Relaxed structures from a DFT study of Mn on Co's site in Co (P63/mmc)

They can include metastable forms and reference structures, such as a clean host or a free molecule. Learned potentials proposed many of the starting structures, and made any amorphous part.

A periodic cell (Co95Mn, net moment 164.1 μB), relaxed in RPBE:
96
Lattice="10.0649 0 0 -5.0325 8.7165 0 0 0 12.2159" pbc="T T T"
Co 2.547 1.449 1.013
Co 7.525 1.449 1.013
Mn 0.004 1.454 1.014
Co 5.036 1.453 1.013
Co 3.783 3.636 1.013
Co 6.29 3.636 1.013
Co -1.264 3.66 1.013
Co 1.271 3.66 1.013
Co -2.512 5.813 1.013
Co 0.004 5.822 1.013
Co 2.519 5.813 1.013
Co 5.036 5.807 1.013
Co -3.753 7.97 1.013
Co -1.246 7.987 1.013
Co 1.254 7.987 1.013
Co 3.76 7.97 1.013
Co 2.512 2.902 3.039
Co 7.56 2.902 3.039
Co 5.036 7.274 3.038
Co 1.273 0.721 3.097
Co 3.781 0.725 3.052
Co 6.291 0.725 3.052
Co 8.799 0.721 3.097
Co 0.004 2.919 3.097
Co 5.036 2.906 3.051
Co -1.254 5.09 3.052
Co 1.261 5.09 3.051
Co 3.777 5.086 3.051
Co 6.295 5.086 3.051
Co -2.509 7.264 3.052
Co 0.004 7.265 3.057
Co 2.516 7.264 3.051
Co 0.004 1.454 5.092
Co 2.525 1.455 5.092
Co 5.036 1.456 5.088
Co 7.548 1.455 5.092
Co -1.258 3.637 5.092
Co 1.265 3.637 5.092
Co 3.777 3.633 5.082
Co 6.295 3.633 5.082
Co -2.514 5.811 5.087
Co 0.004 5.812 5.088
Co 2.521 5.811 5.088
Co 5.036 5.813 5.082
Co -3.769 7.987 5.092
Co -1.255 7.992 5.088
Co 1.262 7.992 5.089
Co 3.777 7.987 5.092
Co 1.265 0.726 7.12
Co 3.781 0.725 7.12
Co 6.291 0.725 7.121
Co 8.807 0.726 7.121
Co 0.004 2.911 7.121
Co 2.52 2.907 7.12
Co 5.036 2.907 7.12
Co 7.552 2.907 7.121
Co -1.254 5.09 7.121
Co 1.261 5.089 7.121
Co 3.779 5.086 7.12
Co 6.294 5.086 7.121
Co -2.509 7.264 7.121
Co 0.004 7.265 7.12
Co 2.516 7.264 7.121
Co 5.036 7.265 7.121
Co 0.004 1.454 9.149
Co 2.524 1.455 9.15
Co 7.548 1.455 9.15
Co -1.258 3.637 9.15
Co 1.265 3.637 9.15
Co -3.769 7.987 9.15
Co 3.777 7.987 9.15
Co 5.036 1.456 9.154
Co 3.777 3.633 9.16
Co 6.295 3.633 9.16
Co -2.514 5.811 9.154
Co 0.004 5.812 9.153
Co 2.521 5.811 9.154
Co 5.036 5.813 9.16
Co -1.255 7.992 9.153
Co 1.262 7.992 9.153
Co 1.272 0.721 11.145
Co 8.8 0.721 11.146
Co 0.003 2.919 11.145
Co 3.781 0.725 11.189
Co 6.291 0.725 11.19
Co 2.512 2.903 11.202
Co 5.036 2.906 11.19
Co 7.56 2.903 11.203
Co -1.254 5.09 11.19
Co 1.261 5.09 11.189
Co 3.777 5.086 11.19
Co 6.295 5.086 11.191
Co -2.509 7.264 11.19
Co 0.004 7.265 11.184
Co 2.516 7.264 11.19
Co 5.036 7.273 11.203

A periodic cell (Co95Mn, net moment 155.7 μB), relaxed in RPBE:
96
Lattice="10.0649 0 0 -5.0325 8.7165 0 0 0 12.2159" pbc="T T T"
Co 2.532 1.446 1.013
Co 7.54 1.446 1.013
Mn 0.004 1.454 1.013
Co 5.036 1.455 1.013
Co -1.254 3.648 1.013
Co 1.261 3.648 1.013
Co 3.781 3.635 1.013
Co 6.291 3.635 1.013
Co -2.513 5.812 1.013
Co 0.003 5.818 1.013
Co 2.521 5.812 1.013
Co 5.036 5.809 1.013
Co -3.758 7.984 1.013
Co -1.249 7.988 1.013
Co 1.257 7.988 1.013
Co 3.765 7.984 1.013
Co 3.781 0.727 3.048
Co 6.292 0.727 3.048
Co 2.52 2.907 3.045
Co 5.036 2.907 3.048
Co 7.553 2.907 3.046
Co -1.255 5.088 3.048
Co 1.263 5.088 3.048
Co 3.778 5.086 3.048
Co 6.294 5.086 3.048
Co -2.511 7.263 3.048
Co 2.518 7.263 3.048
Co 5.036 7.265 3.046
Co 1.27 0.723 3.056
Co 8.803 0.723 3.056
Co 0.004 2.916 3.057
Co 0.004 7.265 3.052
Co 0.004 1.454 5.102
Co 2.52 1.455 5.078
Co 5.036 1.452 5.085
Co 7.552 1.455 5.078
Co -1.255 3.633 5.078
Co 1.262 3.633 5.078
Co 3.778 3.633 5.086
Co 6.294 3.633 5.086
Co -2.511 5.813 5.085
Co 0.004 5.813 5.086
Co 2.518 5.813 5.085
Co 5.036 5.812 5.086
Co -3.771 7.991 5.078
Co -1.254 7.991 5.086
Co 1.261 7.991 5.086
Co 3.779 7.991 5.078
Co 1.264 0.727 7.121
Co 3.777 0.728 7.12
Co 6.295 0.728 7.12
Co 8.809 0.727 7.121
Co 0.004 2.909 7.121
Co 2.519 2.906 7.12
Co 5.036 2.906 7.12
Co 7.553 2.906 7.121
Co -1.254 5.085 7.121
Co 1.261 5.085 7.121
Co 3.778 5.086 7.12
Co 6.294 5.086 7.121
Co -2.513 7.266 7.121
Co 0.004 7.265 7.12
Co 2.521 7.266 7.121
Co 5.036 7.266 7.121
Co 0.004 1.454 9.14
Co 2.52 1.455 9.164
Co 5.036 1.452 9.157
Co 7.552 1.455 9.164
Co -1.255 3.633 9.164
Co 1.262 3.633 9.164
Co 3.778 3.633 9.156
Co 6.294 3.633 9.156
Co -2.511 5.813 9.156
Co 0.004 5.813 9.156
Co 2.518 5.813 9.157
Co 5.036 5.812 9.156
Co -3.771 7.991 9.164
Co -1.254 7.991 9.156
Co 1.261 7.991 9.156
Co 3.779 7.991 9.164
Co 1.27 0.723 11.185
Co 3.781 0.727 11.193
Co 6.292 0.727 11.193
Co 8.803 0.723 11.186
Co 0.004 2.916 11.185
Co 2.52 2.907 11.196
Co 5.036 2.907 11.193
Co 7.553 2.907 11.196
Co -1.255 5.088 11.193
Co 1.263 5.088 11.193
Co 3.778 5.086 11.193
Co 6.294 5.086 11.193
Co -2.511 7.263 11.193
Co 0.004 7.265 11.189
Co 2.518 7.263 11.193
Co 5.036 7.265 11.196

A periodic cell (Co95Mn, net moment 151.4 μB), relaxed in RPBE:
96
Lattice="10.0649 0 0 -5.0325 8.7165 0 0 0 12.2159" pbc="T T T"
Co 2.526 1.446 1.018
Co 7.539 1.446 1.018
Mn 0 1.453 1.018
Co 5.032 1.453 1.018
Co -1.258 3.644 1.018
Co 1.258 3.644 1.018
Co 3.776 3.633 1.018
Co 6.289 3.633 1.018
Co -2.517 5.811 1.018
Co 0 5.815 1.018
Co 2.517 5.811 1.018
Co 5.032 5.809 1.018
Co -3.764 7.985 1.018
Co -1.254 7.988 1.018
Co 1.254 7.988 1.018
Co 3.764 7.985 1.018
Co 1.266 0.722 3.061
Co 3.777 0.727 3.053
Co 6.288 0.727 3.053
Co 8.799 0.722 3.061
Co 0 2.915 3.061
Co 2.516 2.905 3.052
Co 5.032 2.906 3.054
Co 7.549 2.905 3.052
Co -1.26 5.087 3.053
Co 1.26 5.087 3.053
Co 3.775 5.084 3.054
Co 6.29 5.084 3.054
Co -2.515 7.261 3.053
Co 0 7.264 3.056
Co 2.515 7.261 3.053
Co 5.032 7.264 3.052
Co 0 1.453 5.103
Co 2.516 1.453 5.084
Co 5.032 1.451 5.09
Co 7.549 1.453 5.084
Co -1.258 3.632 5.084
Co 1.258 3.632 5.084
Co 3.774 3.632 5.091
Co 6.291 3.632 5.091
Co -2.515 5.812 5.09
Co 0 5.812 5.091
Co 2.515 5.812 5.09
Co 5.032 5.811 5.091
Co -3.775 7.99 5.084
Co -1.258 7.99 5.091
Co 1.258 7.99 5.091
Co 3.775 7.99 5.084
Co 1.259 0.726 7.126
Co 3.773 0.727 7.126
Co 6.292 0.727 7.126
Co 8.806 0.726 7.126
Co 0 2.906 7.126
Co 2.516 2.905 7.126
Co 5.032 2.905 7.126
Co 7.549 2.905 7.126
Co -1.258 5.083 7.126
Co 1.258 5.083 7.126
Co 3.774 5.085 7.126
Co 6.291 5.085 7.126
Co -2.517 7.265 7.126
Co 0 7.264 7.126
Co 2.517 7.265 7.126
Co 5.032 7.264 7.126
Co 0 1.453 9.149
Co 2.516 1.453 9.168
Co 5.032 1.451 9.161
Co 7.549 1.453 9.168
Co -1.258 3.632 9.168
Co 1.258 3.632 9.168
Co 3.774 3.632 9.161
Co 6.291 3.632 9.161
Co -2.515 5.812 9.161
Co 0 5.812 9.161
Co 2.515 5.812 9.161
Co 5.032 5.811 9.161
Co -3.775 7.99 9.168
Co -1.258 7.99 9.161
Co 1.258 7.99 9.161
Co 3.775 7.99 9.168
Co 1.266 0.722 11.19
Co 3.777 0.727 11.199
Co 6.288 0.727 11.199
Co 8.799 0.722 11.19
Co 0 2.915 11.19
Co 2.516 2.905 11.2
Co 5.032 2.906 11.198
Co 7.549 2.905 11.2
Co -1.26 5.087 11.199
Co 1.26 5.087 11.199
Co 3.775 5.084 11.198
Co 6.29 5.084 11.198
Co -2.515 7.261 11.199
Co 0 7.264 11.196
Co 2.515 7.261 11.199
Co 5.032 7.264 11.2

A periodic cell (Co95Mn, net moment 144.6 μB), relaxed in PBEsol:
96
Lattice="9.825 0 0 -4.9125 8.5087 0 0 0 11.9028" pbc="T T T"
Mn 0 1.418 0.992
Co 2.459 1.415 0.992
Co 4.912 1.418 0.992
Co 7.366 1.415 0.992
Co -1.227 3.549 0.992
Co 1.227 3.549 0.992
Co 3.685 3.546 0.992
Co 6.14 3.546 0.992
Co -2.456 5.673 0.992
Co 0 5.675 0.992
Co 2.456 5.673 0.992
Co 4.912 5.671 0.992
Co -3.68 7.799 0.992
Co -1.226 7.798 0.992
Co 1.226 7.798 0.992
Co 3.68 7.799 0.992
Co 1.231 0.707 2.973
Co 3.686 0.71 2.974
Co 6.139 0.71 2.974
Co 8.594 0.707 2.973
Co 0 2.84 2.973
Co 2.455 2.836 2.972
Co 4.912 2.837 2.976
Co 7.37 2.836 2.972
Co -1.229 4.964 2.974
Co 1.229 4.964 2.974
Co 3.685 4.963 2.976
Co 6.14 4.963 2.976
Co -2.456 7.089 2.974
Co 0 7.091 2.976
Co 2.456 7.089 2.974
Co 4.912 7.092 2.972
Co 0 1.418 4.963
Co 2.455 1.418 4.954
Co 4.912 1.417 4.959
Co 7.37 1.418 4.954
Co -1.227 3.545 4.954
Co 1.227 3.545 4.954
Co 3.684 3.545 4.959
Co 6.141 3.545 4.959
Co -2.455 5.673 4.959
Co 0 5.673 4.959
Co 2.455 5.673 4.959
Co 4.912 5.673 4.959
Co -3.684 7.801 4.954
Co -1.228 7.799 4.959
Co 1.228 7.799 4.959
Co 3.684 7.801 4.954
Co 1.228 0.709 6.943
Co 3.683 0.71 6.943
Co 6.142 0.71 6.943
Co 8.597 0.709 6.943
Co 0 2.836 6.943
Co 2.455 2.836 6.943
Co 4.912 2.836 6.943
Co 7.37 2.836 6.943
Co -1.228 4.962 6.943
Co 1.228 4.962 6.943
Co 3.685 4.963 6.943
Co 6.14 4.963 6.943
Co -2.457 7.092 6.943
Co 0 7.091 6.943
Co 2.457 7.092 6.943
Co 4.912 7.091 6.943
Co 0 1.418 8.924
Co 2.455 1.418 8.932
Co 4.912 1.417 8.927
Co 7.37 1.418 8.932
Co -1.227 3.545 8.932
Co 1.227 3.545 8.932
Co 3.684 3.545 8.927
Co 6.141 3.545 8.927
Co -2.455 5.673 8.927
Co 0 5.673 8.928
Co 2.455 5.673 8.927
Co 4.912 5.673 8.927
Co -3.684 7.801 8.932
Co -1.228 7.799 8.928
Co 1.228 7.799 8.928
Co 3.684 7.801 8.932
Co 1.231 0.707 10.913
Co 3.686 0.71 10.912
Co 6.139 0.71 10.912
Co 8.594 0.707 10.913
Co 0 2.84 10.913
Co 2.455 2.836 10.914
Co 4.912 2.837 10.911
Co 7.37 2.836 10.914
Co -1.229 4.964 10.912
Co 1.229 4.964 10.912
Co 3.685 4.963 10.911
Co 6.14 4.963 10.911
Co -2.456 7.089 10.912
Co 0 7.091 10.91
Co 2.456 7.089 10.912
Co 4.912 7.092 10.914
